Relaxed point defects in BaMg2Sb2 (P-3m1)

Each is one defect in a periodic cell, named by the atoms that it adds and removes. Nearby atoms may have rearranged, and its site needn't be the most stable one. Unless it was free, the lattice is the bulk crystal's, which may come from another functional.

Sb in place of one Ba atom (Ba9Mg20Sb21, charge -3), relaxed in r2SCAN+rVV10:
50
Lattice="7.1606 -4.1342 8.1425 9.5475 0 -8.1425 4.7737 8.2683 8.1425" pbc="T T T"
Mg 9.551 2.807 -3.067
Mg 11.934 -1.388 -2.906
Sb 14.351 -2.78 -2.164
Sb 7.165 1.395 -2.229
Sb 11.893 1.385 -2.186
Sb 1.502 -0.025 0.027
Ba 4.762 -0.011 -0.043
Ba 9.505 0.036 -0.016
Ba 14.371 -0.015 -0.022
Ba 11.959 4.207 -0.009
Sb 11.959 -1.348 2.102
Sb 7.14 -1.379 2.155
Sb 4.74 2.7 2.156
Sb 9.517 2.768 2.194
Sb 14.284 2.789 2.212
Sb 11.901 6.882 2.228
Sb 16.632 -1.277 2.265
Mg 2.271 1.3 2.821
Mg 9.552 -2.76 2.888
Mg 14.369 -2.779 2.999
Mg 11.91 1.392 3.04
Mg 7.127 1.362 3.061
Mg 16.669 1.418 3.099
Mg 9.507 5.549 3.084
Mg 14.248 5.537 3.118
Mg 12.012 -1.34 4.99
Mg 4.704 2.724 5.023
Mg 7.133 -1.389 5.063
Mg 9.503 2.748 5.093
Mg 14.284 2.782 5.113
Mg 19.1 2.772 5.088
Mg 11.88 6.88 5.081
Mg 7.025 6.97 5.317
Sb 9.617 -2.601 5.655
Sb 11.901 1.371 5.944
Sb 4.679 5.432 5.856
Sb 7.125 1.396 5.953
Sb 16.675 1.418 6.005
Sb 9.505 5.489 5.952
Sb 14.265 5.506 6.042
Ba 9.441 -0.272 8.128
Ba 7.039 4.384 8.148
Ba 14.272 -0.009 8.153
Ba 11.857 4.094 8.166
Ba 16.787 4.133 8.163
Sb 9.497 2.721 10.288
Sb 14.278 2.737 10.331
Sb 7.152 6.733 10.591
Mg 11.882 1.324 11.178
Mg 9.585 5.457 11.252
